Relaxed structures from a DFT study of these cases:
- W on Ga's site with added F near the interface of amorphous SiO2 on amorphous InGaZnO4 (model 2)
- W on Ga's site near the interface of amorphous SiO2 on amorphous InGaZnO4 (model 2)

They can include metastable forms and reference structures, such as a clean host or a free molecule. Learned potentials proposed many of the starting structures, and made any amorphous part.

A periodic cell (FGa19In20O150Si35WZn20, charge +2), relaxed in r2SCAN:
246
Lattice="11 0 0 0 11 0 0 0 26.7144" pbc="T T T"
In 0.097 9.027 0.006
Zn 9.011 1.063 0.088
O 6.982 1.324 0.056
O 3.671 9.092 0.145
O 7.198 3.836 0.432
Zn 10.668 3.455 0.51
O 6.785 6.851 0.669
Zn 5.912 0.016 0.858
O 6.914 9.401 0.923
O 9.818 10.523 0.927
Ga 2.639 10.602 1.013
Zn 2.838 7.595 1.187
O 9.968 7.798 1.341
O 9.5 2.32 1.631
Zn 2.307 2.75 1.596
O 4.086 6.215 1.654
O 1.554 9.262 1.709
O 4.294 0.127 1.768
O 0.915 4.262 1.89
O 9.027 5.216 1.89
Zn 0.049 6.327 1.907
O 1.68 0.98 2.001
Zn 10.678 0.811 2.242
In 8.69 9.19 2.213
In 7.893 3.374 2.454
In 5.846 6.675 2.516
O 1.684 6.923 2.866
O 3.435 3.341 3.008
In 2.983 5.332 3.224
O 6.613 1.999 3.342
O 7.662 7.62 3.435
Ga 4.637 10.381 3.445
Ga 1.781 8.701 3.48
O 9.051 10.827 3.507
O 6.786 5.091 3.597
Ga 8.611 5.897 3.603
O 3.688 8.825 3.638
In 0.057 3.891 3.776
O 6.432 10.207 3.786
Zn 2.046 1.036 4.021
Zn 4.854 2.486 3.986
O 10.399 6.134 4.039
O 0.307 1.877 4.141
Ga 7.496 0.673 4.287
O 9.039 3.899 4.278
O 4.568 6.37 4.403
O 1.159 10.221 4.412
O 3.919 0.734 4.481
Zn 10.281 0.399 4.935
Zn 6.764 8.603 4.964
O 1.678 4.723 5.065
Ga 5.822 5.236 5.294
Ga 3.808 7.82 5.408
O 1.904 7.924 5.421
O 4.614 3.737 5.608
O 8.63 1.307 5.652
In 0.377 6.449 5.843
O 10.368 8.503 5.893
O 5.064 9.12 5.981
F 8.077 9.654 6.116
Ga 2.804 3.671 6.16
O 6.732 6.887 6.151
Ga 1.223 9.585 6.177
In 9.006 3.29 6.326
O 6.1 1.134 6.367
O 2.416 1.853 6.41
O 7.075 4.36 6.422
In 4.254 0.212 6.54
O 10.969 10.953 6.758
O 9.626 5.381 6.86
O 4.031 6.768 6.999
Zn 6.018 2.902 7.23
Ga 7.891 5.923 7.241
O 2.679 9.948 7.242
Zn 7.727 0.702 7.343
Ga 0.846 1.502 7.414
O 10.853 3.054 7.385
Zn 5.587 7.849 7.495
W 9.558 9.091 7.451
O 2.755 4.184 7.939
O 1.173 6.357 7.862
O 8.628 7.707 8.004
O 8.044 2.479 8.171
Zn 0.047 4.751 8.316
Ga 3.001 6.043 8.303
O 0.094 8.894 8.358
O 8.684 10.41 8.458
O 4.329 0.666 8.666
Zn 3.209 2.506 8.877
O 5.393 3.191 9.016
O 7.212 5.609 8.976
O 1.55 1.343 9.103
O 5.404 8.825 9.066
In 3.452 9.741 9.182
Ga 0.581 7.521 9.541
O 10.396 6.1 9.686
Ga 5.672 4.795 9.835
O 4.208 5.913 9.766
O 2.441 7.725 9.751
Ga 8.527 2.507 9.921
O 9.909 1.328 10.174
Ga 8.646 5.773 10.154
Zn 9.606 10.454 10.304
In 5.242 1.413 10.416
Ga 0.622 1.875 10.585
In 6.649 8.784 10.67
O 3.582 2.587 10.827
O 8.962 4.079 10.808
O 10.86 8.913 10.838
O 0.929 3.667 10.958
O 7.221 1.9 11.121
O 3.163 10.434 11.08
Ga 3.604 7.036 11.239
O 7.978 7.088 11.244
O 5.731 10.604 11.437
O 6.055 4.759 11.632
O 8.333 9.722 11.6
Ga 2.638 3.817 11.716
In 1.373 9.932 11.919
Zn 10.508 4.536 12.044
O 5.264 7.804 11.971
O 0.769 0.961 12.173
O 2.989 5.573 12.247
In 9.578 8.06 12.426
O 2.68 8.173 12.489
Zn 7.034 3.355 12.558
O 10.767 6.351 12.563
In 7.282 0.299 12.677
In 6.705 6.309 12.885
In 4.208 9.688 12.87
Zn 1.327 7.029 13.353
O 2.531 3.353 13.488
O 6.112 1.982 13.582
O 8.031 4.687 13.633
O 0.253 8.937 13.605
O 10.304 3.418 13.722
O 8.885 0.601 13.857
O 8.136 7.529 13.913
O 2.353 10.472 13.92
In 0.902 2.026 13.956
O 5.583 10.582 14.178
In 3.379 5.045 14.315
O 5.216 6.18 14.426
Si 9.133 4.057 14.677
Si 1.089 9.845 14.698
Si 5.529 1.095 14.822
O 0.087 0.073 15.089
O 2.078 6.492 15.151
Si 9.437 10.944 15.195
O 4.042 1.539 15.251
Si 8.105 8.076 15.448
O 8.946 9.432 15.387
O 8.296 2.985 15.539
O 3.968 8.202 15.612
Si 5.247 7.209 15.721
O 1.56 2.486 15.799
O 9.824 5.05 15.773
O 6.523 8.163 15.785
O 1.44 8.948 15.978
O 6.495 1.188 16.121
Si 2.49 7.737 16.145
Si 3.088 2.427 16.195
O 3.822 3.99 16.197
O 9.069 0.704 16.553
Si 7.915 1.819 16.582
O 8.748 7.2 16.609
O 5.088 6.206 16.972
Si 9.37 5.815 17.138
Si 4.632 4.737 17.466
O 3.157 1.934 17.711
O 2.599 7.414 17.698
O 5.902 3.869 17.861
O 8.244 4.992 17.936
O 7.922 2.354 18.091
O 10.549 6.174 18.175
O 0.731 0.782 18.425
Si 7.372 3.79 18.549
O 3.629 4.849 18.693
Si 1.999 1.765 18.824
O 1.397 3.202 19.247
Si 2.567 7.91 19.244
O 9.847 9.766 19.263
O 2.975 9.457 19.426
Si 10.836 0.041 19.575
Si 10.845 6.556 19.734
O 1.097 7.566 19.785
O 2.863 1.076 20.012
O 7.357 3.841 20.143
O 3.606 7.05 20.11
Si 3.789 5.46 20.197
O 9.909 1.128 20.363
O 0.14 5.161 20.517
O 9.666 7.416 20.451
Si 2.539 10.58 20.526
Si 9.279 8.983 20.614
O 0.943 10.483 20.633
Si 1.261 3.994 20.653
O 5.271 5.279 20.727
O 7.692 9.04 20.982
O 2.662 4.708 21.067
Si 6.505 4.479 21.354
O 0.958 2.845 21.744
Si 9.38 0.59 21.807
O 9.81 9.976 21.848
O 7.759 0.533 21.927
O 3.184 10.383 21.965
O 7.415 5.519 22.149
O 5.877 3.286 22.228
Si 7.251 9.998 22.244
O 5.665 9.839 22.339
O 10.027 1.52 22.956
Si 4.397 10.584 22.982
Si 0.462 2.259 23.147
O 4.821 1.108 23.264
O 9.684 5.007 23.343
O 8.896 7.416 23.329
Si 8.319 5.897 23.42
Si 5.288 2.612 23.538
O 7.868 9.715 23.736
O 1.409 1.205 23.958
O 3.95 3.362 24.124
O 0.523 3.483 24.193
O 1.01 6.018 24.286
Si 10.837 4.906 24.443
Si 8.947 8.666 24.354
O 3.935 9.931 24.38
O 6.444 2.732 24.681
O 7.531 5.612 24.775
O 3.288 7.357 24.848
O 10.382 9.193 24.802
Si 2.132 6.357 25.401
O 5.688 8.348 25.424
Si 4.1 8.673 25.357
Si 1.225 1.247 25.576
Si 3.476 3.493 25.652
O 8.283 8.129 25.777
O 2.83 4.948 25.913
O 10.258 4.909 25.984
O 10.787 1.771 26.108
O 2.345 2.388 26.193
O 1.613 10.802 26.183
Si 6.339 2.774 26.29
Si 6.851 8.215 26.507
O 4.742 3.056 26.613
In 8.333 5.61 26.634
O 1.387 7.094 26.645

A periodic cell (FGa19In20O150Si35WZn20), relaxed in r2SCAN:
246
Lattice="11 0 0 0 11 0 0 0 26.7144" pbc="T T T"
O 7.008 1.462 0.104
In 8.454 5.818 0.066
O 3.56 9.041 0.127
Zn 9.038 1.136 0.164
Zn 10.757 3.5 0.54
O 7.243 3.977 0.483
O 6.752 6.942 0.696
O 6.832 9.511 0.89
O 9.783 10.524 0.924
Zn 5.928 0.202 0.97
Ga 2.583 10.518 1.05
Zn 2.707 7.55 1.2
O 9.771 7.753 1.195
O 3.995 6.199 1.607
O 9.56 2.395 1.705
Zn 2.401 2.56 1.674
O 1.445 9.19 1.742
O 4.258 0.054 1.768
O 1.05 4.084 1.942
O 9.096 5.281 2.034
O 1.658 0.859 2.078
In 8.563 9.201 2.197
Zn 10.625 0.744 2.326
Zn 10.785 6.517 2.254
In 7.898 3.424 2.494
In 5.748 6.649 2.515
O 3.575 3.296 2.944
O 1.562 6.853 2.898
In 2.881 5.218 3.113
O 6.624 1.977 3.28
O 7.532 7.643 3.403
Ga 1.676 8.633 3.547
Ga 4.575 10.287 3.451
O 8.962 10.834 3.454
O 6.759 5.077 3.604
O 3.578 8.747 3.606
In 0.029 3.641 3.703
Ga 8.514 5.944 3.76
O 6.38 10.201 3.799
Zn 4.875 2.403 4.026
Zn 1.969 0.894 4.178
O 0.191 1.665 4.159
O 10.182 6.541 4.244
Ga 7.44 0.676 4.315
O 9.092 3.969 4.346
O 4.466 6.274 4.354
O 3.885 0.659 4.471
O 1.065 10.084 4.555
Zn 10.192 0.14 5.005
O 1.604 4.587 5.002
Zn 6.742 8.61 4.983
Ga 5.753 5.211 5.306
Ga 3.722 7.703 5.387
O 1.798 7.83 5.508
O 4.6 3.673 5.598
O 9.539 9.008 5.646
O 8.617 1.23 5.679
In 0.39 6.218 5.907
O 4.939 9.036 5.907
Ga 2.783 3.556 6.092
O 6.708 6.841 6.09
O 6.061 1.179 6.266
O 2.324 1.758 6.297
In 9.009 3.238 6.379
O 7.058 4.33 6.409
Ga 1.242 9.512 6.382
In 4.288 0.138 6.523
F 7.399 9.651 6.631
O 10.985 10.913 6.857
O 9.613 5.329 6.958
O 4.076 6.639 6.957
Zn 5.966 2.906 7.234
Ga 7.857 5.903 7.23
O 2.733 9.938 7.31
Zn 7.637 0.684 7.357
Ga 0.832 1.468 7.437
Zn 5.568 7.85 7.449
W 9.368 9.105 7.391
O 10.853 3.025 7.452
O 0.105 8.557 7.824
O 2.846 4.032 7.871
O 1.259 6.175 7.937
O 8.534 7.672 8.011
O 8.017 2.437 8.183
Ga 3.077 5.859 8.254
Zn 0.022 4.676 8.474
O 8.732 10.435 8.513
O 4.404 0.683 8.648
Zn 3.255 2.422 8.88
O 7.187 5.606 8.981
O 5.428 8.807 9.04
O 1.58 1.312 9.114
O 5.449 3.189 9.056
In 3.528 9.761 9.231
Ga 0.636 7.539 9.376
O 10.416 6.155 9.705
O 4.168 5.862 9.779
O 2.461 7.838 9.752
Ga 8.53 2.536 9.926
Ga 5.685 4.797 9.872
Ga 8.656 5.824 10.102
O 9.929 1.386 10.185
Zn 9.655 10.504 10.288
In 5.273 1.435 10.447
Ga 0.649 1.906 10.574
In 6.699 8.811 10.633
O 10.914 8.954 10.627
O 3.59 2.613 10.83
O 8.971 4.129 10.784
O 0.935 3.715 10.919
O 3.231 10.531 11.113
O 7.261 1.938 11.17
Ga 3.601 7.093 11.195
O 7.999 7.107 11.241
O 5.794 10.617 11.446
O 8.41 9.754 11.614
Ga 2.652 3.876 11.678
O 6.031 4.782 11.682
In 1.403 9.951 11.82
O 5.275 7.828 11.94
Zn 10.505 4.577 12.022
O 0.787 0.984 12.161
O 2.956 5.642 12.237
In 9.623 8.086 12.352
O 2.696 8.231 12.484
Zn 7.053 3.391 12.578
O 10.765 6.372 12.619
In 7.338 0.317 12.681
In 6.728 6.362 12.872
In 4.242 9.737 12.866
Zn 1.381 7.029 13.291
O 2.567 3.391 13.457
O 0.26 9.028 13.509
O 6.155 2.014 13.62
O 10.33 3.444 13.724
O 8.051 4.718 13.668
O 8.882 0.642 13.933
In 0.949 2.051 13.928
O 8.167 7.586 13.906
O 2.379 10.536 13.915
O 5.62 10.607 14.209
In 3.429 5.078 14.276
O 5.248 6.226 14.441
Si 1.103 9.885 14.635
Si 9.168 4.081 14.685
Si 5.574 1.118 14.842
O 0.112 0.098 15.11
O 2.118 6.503 15.143
Si 9.468 10.968 15.241
O 4.085 1.564 15.277
Si 8.13 8.105 15.441
O 8.989 9.452 15.456
O 8.343 3.021 15.585
O 3.985 8.245 15.637
Si 5.268 7.256 15.728
O 1.597 2.532 15.78
O 9.867 5.064 15.793
O 6.547 8.206 15.799
O 1.426 8.947 15.903
Si 2.495 7.764 16.118
O 6.526 1.222 16.159
Si 3.12 2.47 16.183
O 3.869 4.024 16.195
O 9.104 0.732 16.607
Si 7.949 1.849 16.611
O 8.735 7.198 16.607
O 5.104 6.257 16.991
Si 9.399 5.839 17.139
Si 4.659 4.779 17.462
O 3.164 1.994 17.71
O 2.571 7.481 17.69
O 5.936 3.935 17.89
O 8.309 5.013 17.991
O 7.932 2.386 18.128
O 10.58 6.232 18.17
O 0.738 0.817 18.406
Si 7.401 3.829 18.584
O 3.644 4.868 18.688
Si 1.998 1.81 18.805
Si 2.574 7.943 19.242
O 9.854 9.801 19.239
O 1.377 3.233 19.251
O 2.989 9.487 19.461
Si 10.84 0.077 19.552
Si 10.852 6.592 19.735
O 1.118 7.585 19.82
O 2.86 1.12 19.995
O 3.629 7.074 20.082
O 7.365 3.893 20.184
Si 3.788 5.481 20.189
O 9.912 1.165 20.338
O 9.665 7.456 20.436
O 0.117 5.188 20.517
Si 2.539 10.633 20.53
Si 9.27 9.021 20.586
O 0.942 10.524 20.618
Si 1.242 4.022 20.659
O 5.25 5.278 20.764
O 7.677 9.086 20.933
O 2.641 4.752 21.054
Si 6.478 4.475 21.402
Si 9.371 0.624 21.777
O 0.957 2.874 21.757
O 9.799 10.011 21.817
O 7.748 0.577 21.863
O 3.172 10.499 21.98
O 5.847 3.245 22.227
Si 7.223 10.049 22.192
O 7.326 5.496 22.282
O 5.634 9.895 22.289
O 10.018 1.539 22.935
Si 4.389 10.619 23.009
Si 0.451 2.274 23.159
O 8.812 7.448 23.327
O 4.87 1.108 23.39
O 9.643 5.035 23.37
Si 8.28 5.92 23.509
Si 5.303 2.638 23.596
O 7.838 9.776 23.677
O 1.391 1.22 23.974
O 3.952 3.383 24.149
O 0.482 3.495 24.2
O 0.979 6.021 24.234
Si 8.883 8.716 24.335
O 3.882 9.915 24.358
Si 10.806 4.92 24.461
O 6.471 2.847 24.712
O 3.267 7.339 24.782
O 10.334 9.21 24.766
O 7.594 5.681 24.92
Si 4.031 8.66 25.35
Si 2.089 6.377 25.357
O 5.62 8.361 25.415
Si 1.233 1.254 25.604
Si 3.472 3.526 25.683
O 8.193 8.253 25.755
O 2.761 4.958 25.89
O 10.274 4.931 26.011
O 10.809 1.809 26.138
O 2.396 2.357 26.202
O 1.579 10.796 26.2
Si 6.383 2.923 26.332
Si 6.773 8.295 26.514
O 4.771 3.172 26.631
O 1.336 7.159 26.554
In 0.032 9.022 26.698

A periodic cell (FGa19In20O150Si35WZn20, charge +1, net moment 1 μB), relaxed in r2SCAN:
246
Lattice="11 0 0 0 11 0 0 0 26.7144" pbc="T T T"
O 6.98 1.337 0.043
In 0.089 9.029 0.007
Zn 9.012 1.067 0.095
O 3.655 9.087 0.133
O 7.197 3.851 0.427
Zn 10.665 3.464 0.516
O 6.776 6.866 0.667
Zn 5.923 0.045 0.885
O 6.914 9.42 0.914
O 9.819 10.527 0.933
Ga 2.631 10.601 1.014
Zn 2.821 7.589 1.182
O 9.94 7.795 1.317
O 9.488 2.324 1.62
Zn 2.293 2.743 1.613
O 4.075 6.214 1.642
O 1.543 9.259 1.701
O 4.289 0.12 1.76
O 0.908 4.251 1.894
O 9.025 5.219 1.897
O 1.677 0.972 2
Zn 0.003 6.339 1.959
In 8.68 9.194 2.223
Zn 10.666 0.818 2.264
In 7.883 3.371 2.458
In 5.83 6.68 2.519
O 1.669 6.922 2.849
O 3.445 3.345 2.993
In 2.97 5.33 3.217
O 6.603 1.985 3.326
O 7.654 7.615 3.432
Ga 4.627 10.37 3.439
Ga 1.772 8.698 3.477
O 9.028 10.828 3.513
O 6.77 5.084 3.59
Ga 8.592 5.887 3.621
O 3.678 8.813 3.62
In 0.051 3.886 3.787
O 6.423 10.198 3.776
Zn 2.033 1.032 4.046
Zn 4.848 2.481 3.983
O 10.383 6.144 4.04
O 0.278 1.86 4.109
Ga 7.465 0.672 4.317
O 9.028 3.905 4.278
O 4.554 6.36 4.397
O 1.145 10.216 4.406
O 3.915 0.727 4.47
Zn 10.264 0.388 4.942
Zn 6.757 8.596 4.962
O 1.671 4.72 5.055
Ga 5.809 5.229 5.296
Ga 3.797 7.808 5.406
O 1.897 7.917 5.407
O 4.608 3.724 5.607
O 8.63 1.31 5.656
In 0.366 6.447 5.85
O 10.363 8.507 5.893
O 5.054 9.108 5.968
O 6.725 6.876 6.144
F 8.063 9.649 6.12
Ga 2.794 3.663 6.153
Ga 1.211 9.579 6.174
O 6.111 1.118 6.326
In 9.001 3.289 6.335
O 2.382 1.845 6.36
O 7.067 4.351 6.421
In 4.258 0.196 6.529
O 10.96 10.949 6.76
O 9.62 5.379 6.86
O 4.028 6.752 6.992
Zn 6.008 2.887 7.219
Ga 7.883 5.918 7.243
O 2.671 9.945 7.229
Zn 7.725 0.697 7.348
Ga 0.841 1.497 7.411
O 10.85 3.051 7.386
Zn 5.581 7.842 7.493
W 9.552 9.086 7.457
O 2.749 4.172 7.933
O 1.173 6.352 7.864
O 8.619 7.701 8.003
O 8.038 2.471 8.176
Zn 0.049 4.744 8.321
Ga 3 6.034 8.304
O 0.09 8.882 8.359
O 8.685 10.407 8.462
O 4.331 0.674 8.644
Zn 3.222 2.507 8.879
O 5.396 3.185 9.009
O 7.218 5.599 8.982
O 1.56 1.346 9.095
O 5.4 8.829 9.056
In 3.449 9.742 9.174
Ga 0.587 7.511 9.545
O 10.402 6.086 9.696
Ga 5.676 4.786 9.836
O 4.209 5.9 9.765
O 2.447 7.716 9.752
Ga 8.534 2.498 9.924
O 9.918 1.32 10.169
Ga 8.651 5.763 10.159
Zn 9.614 10.444 10.309
In 5.248 1.402 10.407
Ga 0.631 1.87 10.581
In 6.663 8.781 10.653
O 3.591 2.586 10.83
O 8.959 4.069 10.826
O 10.87 8.897 10.842
O 0.934 3.66 10.97
O 7.231 1.893 11.127
O 3.172 10.449 11.077
Ga 3.614 7.041 11.23
O 7.992 7.078 11.256
O 5.744 10.599 11.441
O 6.05 4.754 11.639
O 8.351 9.719 11.619
Ga 2.648 3.819 11.714
In 1.382 9.931 11.911
Zn 10.513 4.534 12.044
O 5.274 7.8 11.967
O 0.77 0.96 12.176
O 2.988 5.581 12.247
In 9.586 8.053 12.431
Zn 7.046 3.354 12.548
O 2.691 8.18 12.49
O 10.767 6.34 12.594
In 7.297 0.296 12.677
In 6.71 6.312 12.88
In 4.225 9.698 12.855
Zn 1.343 7.028 13.336
O 2.547 3.355 13.491
O 6.136 1.986 13.6
O 8.03 4.683 13.649
O 0.263 8.939 13.611
O 10.309 3.415 13.734
O 8.883 0.607 13.885
O 8.143 7.526 13.931
O 2.361 10.482 13.926
In 0.916 2.029 13.95
O 5.595 10.582 14.189
In 3.394 5.055 14.304
O 5.229 6.19 14.439
Si 9.139 4.056 14.683
Si 1.099 9.848 14.698
Si 5.548 1.095 14.828
O 0.096 0.072 15.104
O 2.09 6.495 15.154
Si 9.447 10.943 15.211
O 4.06 1.541 15.259
O 8.958 9.431 15.413
Si 8.113 8.077 15.459
O 8.311 2.99 15.565
O 3.979 8.208 15.636
Si 5.258 7.216 15.731
O 1.572 2.486 15.8
O 9.83 5.052 15.78
O 6.532 8.172 15.807
O 1.451 8.954 15.984
O 6.504 1.187 16.137
Si 2.496 7.739 16.145
Si 3.101 2.433 16.19
O 3.836 3.994 16.198
O 9.082 0.702 16.575
Si 7.925 1.816 16.593
O 8.748 7.201 16.628
O 5.104 6.211 16.986
Si 9.376 5.815 17.141
Si 4.641 4.741 17.465
O 3.166 1.944 17.71
O 2.593 7.411 17.701
O 5.907 3.873 17.875
O 8.258 4.989 17.951
O 7.925 2.35 18.107
O 10.557 6.174 18.179
O 0.736 0.787 18.418
Si 7.38 3.789 18.557
O 3.633 4.852 18.691
Si 2.003 1.772 18.814
O 1.398 3.206 19.243
Si 2.567 7.911 19.242
O 9.85 9.768 19.256
O 2.978 9.459 19.423
Si 10.839 0.045 19.564
Si 10.849 6.559 19.736
O 1.099 7.572 19.793
O 2.864 1.08 20.006
O 3.605 7.053 20.111
O 7.364 3.844 20.153
Si 3.793 5.462 20.193
O 9.911 1.132 20.352
O 9.668 7.42 20.449
O 0.146 5.165 20.521
Si 2.539 10.585 20.519
Si 9.281 8.987 20.607
O 0.943 10.486 20.624
Si 1.265 3.994 20.651
O 5.276 5.287 20.722
O 7.692 9.046 20.971
O 2.668 4.707 21.065
Si 6.503 4.484 21.357
O 0.962 2.843 21.738
Si 9.381 0.595 21.795
O 9.812 9.982 21.838
O 7.76 0.539 21.909
O 3.183 10.389 21.958
O 5.865 3.291 22.222
O 7.405 5.524 22.159
Si 7.25 10.006 22.233
O 5.663 9.85 22.324
O 10.025 1.527 22.944
Si 4.396 10.589 22.977
Si 0.461 2.262 23.144
O 4.821 1.114 23.258
O 9.682 5.018 23.336
O 8.886 7.426 23.323
Si 8.317 5.905 23.427
Si 5.282 2.619 23.538
O 7.866 9.726 23.722
O 1.405 1.209 23.954
O 3.942 3.366 24.119
O 0.519 3.491 24.181
O 1.009 6.022 24.267
Si 10.834 4.913 24.439
Si 8.94 8.676 24.351
O 3.933 9.933 24.37
O 6.441 2.746 24.673
O 7.538 5.62 24.785
O 3.294 7.359 24.821
O 10.375 9.202 24.796
Si 2.131 6.369 25.382
O 5.685 8.358 25.417
Si 4.095 8.674 25.351
Si 1.222 1.253 25.576
Si 3.469 3.501 25.651
O 8.27 8.143 25.767
O 2.825 4.958 25.897
O 10.256 4.914 25.976
O 10.783 1.781 26.096
O 2.342 2.394 26.185
O 1.611 10.807 26.175
Si 6.34 2.789 26.286
Si 6.843 8.23 26.508
O 4.742 3.069 26.603
O 1.385 7.117 26.612
In 8.339 5.632 26.651

A periodic cell (FGa19In20O150Si35WZn20, charge +2), relaxed in r2SCAN:
246
Lattice="11 0 0 0 11 0 0 0 26.7144" pbc="T T T"
Zn 8.991 1.009 0.132
O 6.952 1.269 0.069
In 0.047 8.985 0.071
O 3.588 9.06 0.153
O 7.172 3.775 0.446
Zn 10.622 3.421 0.539
O 6.719 6.8 0.688
Zn 5.902 0.001 0.954
O 6.865 9.352 0.971
O 9.786 10.486 1.014
Ga 2.591 10.548 1.067
Zn 2.745 7.583 1.236
O 9.898 7.753 1.382
Zn 2.247 2.665 1.639
O 9.467 2.276 1.666
O 3.995 6.212 1.682
O 4.263 0.009 1.827
O 1.511 9.204 1.785
O 0.878 4.205 1.933
O 8.989 5.152 1.918
Zn 10.934 6.272 1.995
O 1.666 0.899 2.087
Zn 10.642 0.77 2.316
In 8.616 9.132 2.272
In 7.827 3.275 2.478
In 5.769 6.607 2.537
O 1.565 6.871 2.944
O 3.386 3.305 3.014
In 2.876 5.282 3.218
O 6.559 1.869 3.344
O 6.691 4.971 3.547
O 7.582 7.513 3.454
Ga 4.561 10.233 3.491
Ga 8.526 5.807 3.634
Ga 1.646 8.625 3.582
O 8.931 10.694 3.617
In 10.982 3.794 3.79
O 3.536 8.734 3.789
O 6.351 10.075 3.845
Zn 4.781 2.363 3.926
O 0.21 1.768 4.124
O 10.308 6.034 4.106
Zn 1.959 0.913 4.176
O 8.965 3.83 4.309
Ga 7.374 0.576 4.418
O 4.413 6.242 4.449
O 3.877 0.621 4.501
O 1.023 10.059 4.582
Zn 10.231 0.237 4.99
Zn 6.748 8.488 5.029
O 1.571 4.656 5.12
Ga 5.736 5.077 5.234
Ga 3.69 7.697 5.506
O 4.586 3.587 5.578
O 8.642 1.234 5.669
O 1.723 7.799 5.651
In 0.229 6.3 5.955
O 6.586 6.657 6.031
O 5.027 8.97 6.025
Ga 2.783 3.59 6.098
O 9.781 7.996 6.109
O 6.193 0.947 6.296
O 2.365 1.796 6.296
In 8.995 3.188 6.348
F 7.938 9.546 6.347
O 7.034 4.172 6.37
In 4.334 0.066 6.513
Ga 1.169 9.537 6.456
O 0.004 0.012 6.778
O 9.527 5.299 7.075
O 3.942 6.732 7.128
Zn 6.057 2.702 7.22
Ga 7.696 5.744 7.204
Zn 7.883 0.489 7.339
O 2.748 9.946 7.296
Ga 0.875 1.488 7.39
O 10.831 2.998 7.416
Zn 5.587 7.774 7.544
W 9.309 8.557 7.74
O 2.779 4.073 7.878
O 0.228 8.795 8.021
O 7.784 7.608 8.078
O 8.017 2.303 8.16
Ga 2.956 5.866 8.366
O 1.084 6.122 8.417
O 4.425 0.694 8.627
Zn 10.96 4.53 8.565
O 8.773 10.158 8.552
Zn 3.284 2.454 8.844
O 5.402 3.145 8.977
O 7.122 5.358 8.987
O 1.613 1.337 9.091
O 5.394 8.823 9.107
O 9.83 7.292 9.223
In 3.527 9.819 9.228
Ga 0.712 7.743 9.5
Ga 8.593 2.673 9.836
O 4.109 5.825 9.849
O 2.542 7.942 9.82
Ga 5.592 4.715 9.887
Ga 8.574 6.046 9.887
O 9.95 1.485 10.185
O 9.452 4.397 10.168
Zn 9.747 10.588 10.232
In 5.308 1.467 10.41
Ga 0.7 1.955 10.539
In 6.74 8.886 10.61
O 0.043 9.169 10.748
O 3.667 2.694 10.81
O 1.022 3.765 10.852
O 7.336 2.157 11.128
O 3.354 10.612 11.135
Ga 3.657 7.141 11.228
O 7.972 7.138 11.22
O 5.915 10.725 11.41
O 8.454 9.809 11.553
Ga 2.716 3.943 11.661
O 5.998 4.818 11.679
Zn 10.596 4.656 11.923
In 1.532 10.064 11.904
O 5.338 7.899 11.95
O 0.836 1.062 12.133
O 10.94 6.535 12.076
O 2.957 5.705 12.27
In 9.659 8.181 12.297
O 2.786 8.299 12.5
In 7.444 0.442 12.61
Zn 6.932 3.444 12.648
In 6.743 6.407 12.847
In 4.327 9.758 12.88
Zn 1.402 7.089 13.222
O 2.59 3.418 13.423
O 8.114 4.769 13.505
O 6.127 1.989 13.556
O 10.402 3.593 13.615
O 0.314 8.95 13.567
O 9.017 0.765 13.805
In 0.959 2.106 13.895
O 8.281 7.556 13.851
O 2.391 10.551 13.91
O 5.667 10.605 14.208
In 3.404 5.089 14.306
O 5.267 6.174 14.404
Si 9.191 4.152 14.585
Si 1.134 9.877 14.663
Si 5.579 1.119 14.825
Si 9.491 0.042 15.145
O 0.134 0.098 15.064
O 2.083 6.548 15.076
O 4.089 1.563 15.256
O 8.877 9.572 15.276
O 8.349 3.049 15.403
Si 8.186 8.138 15.371
O 4.024 8.197 15.601
O 1.588 2.537 15.742
O 9.82 5.129 15.727
Si 5.298 7.198 15.702
O 6.602 8.113 15.718
O 1.502 8.994 15.947
O 6.561 1.289 16.102
Si 2.524 7.76 16.104
Si 3.106 2.447 16.178
O 3.831 4.011 16.184
O 9.137 0.811 16.502
Si 7.99 1.933 16.517
O 8.914 7.349 16.552
O 5.116 6.208 16.961
Si 9.372 5.903 17.098
Si 4.636 4.748 17.46
O 3.127 1.94 17.688
O 2.601 7.405 17.654
O 8.144 5.162 17.839
O 5.897 3.865 17.854
O 8.044 2.523 18.003
O 10.531 6.134 18.185
O 0.716 0.774 18.423
Si 7.385 3.898 18.506
O 3.627 4.848 18.681
Si 1.988 1.752 18.82
Si 2.566 7.891 19.207
O 1.392 3.183 19.265
O 9.838 9.751 19.269
O 2.964 9.441 19.391
Si 10.828 0.026 19.578
Si 10.844 6.532 19.74
O 1.101 7.535 19.751
O 2.868 1.051 19.988
O 7.376 3.911 20.104
O 3.608 7.042 20.079
Si 3.784 5.452 20.191
O 9.901 1.11 20.37
O 0.135 5.141 20.529
O 9.675 7.401 20.459
Si 2.54 10.556 20.506
Si 9.28 8.966 20.626
O 0.944 10.466 20.623
Si 1.257 3.974 20.673
O 5.26 5.263 20.729
O 7.694 9.012 20.999
O 2.659 4.703 21.063
Si 6.503 4.472 21.35
Si 9.374 0.567 21.816
O 0.97 2.83 21.773
O 7.754 0.502 21.936
O 9.816 9.958 21.855
O 3.19 10.347 21.94
O 5.886 3.264 22.221
O 7.397 5.507 22.168
Si 7.245 9.968 22.262
O 5.659 9.805 22.357
O 10.02 1.504 22.959
Si 4.384 10.552 22.983
O 4.803 1.084 23.238
Si 0.455 2.234 23.171
O 9.654 4.966 23.368
O 8.88 7.382 23.373
Si 5.276 2.585 23.531
Si 8.296 5.866 23.452
O 7.86 9.688 23.752
O 1.384 1.169 23.99
O 3.936 3.325 24.134
O 0.501 3.452 24.222
O 0.972 5.986 24.315
Si 8.913 8.632 24.4
O 3.899 9.903 24.376
Si 10.803 4.87 24.474
O 6.426 2.683 24.683
O 7.498 5.574 24.799
O 3.244 7.33 24.861
O 10.339 9.166 24.866
Si 2.097 6.326 25.427
Si 4.045 8.652 25.374
O 5.635 8.334 25.461
Si 1.19 1.209 25.61
Si 3.449 3.453 25.665
O 8.224 8.097 25.809
O 2.806 4.912 25.921
O 10.214 4.868 26.01
O 10.75 1.738 26.134
O 2.316 2.35 26.219
O 1.561 10.769 26.236
Si 6.315 2.718 26.293
Si 6.794 8.178 26.545
O 4.72 3.006 26.617
In 8.283 5.565 26.669
O 1.342 7.057 26.668
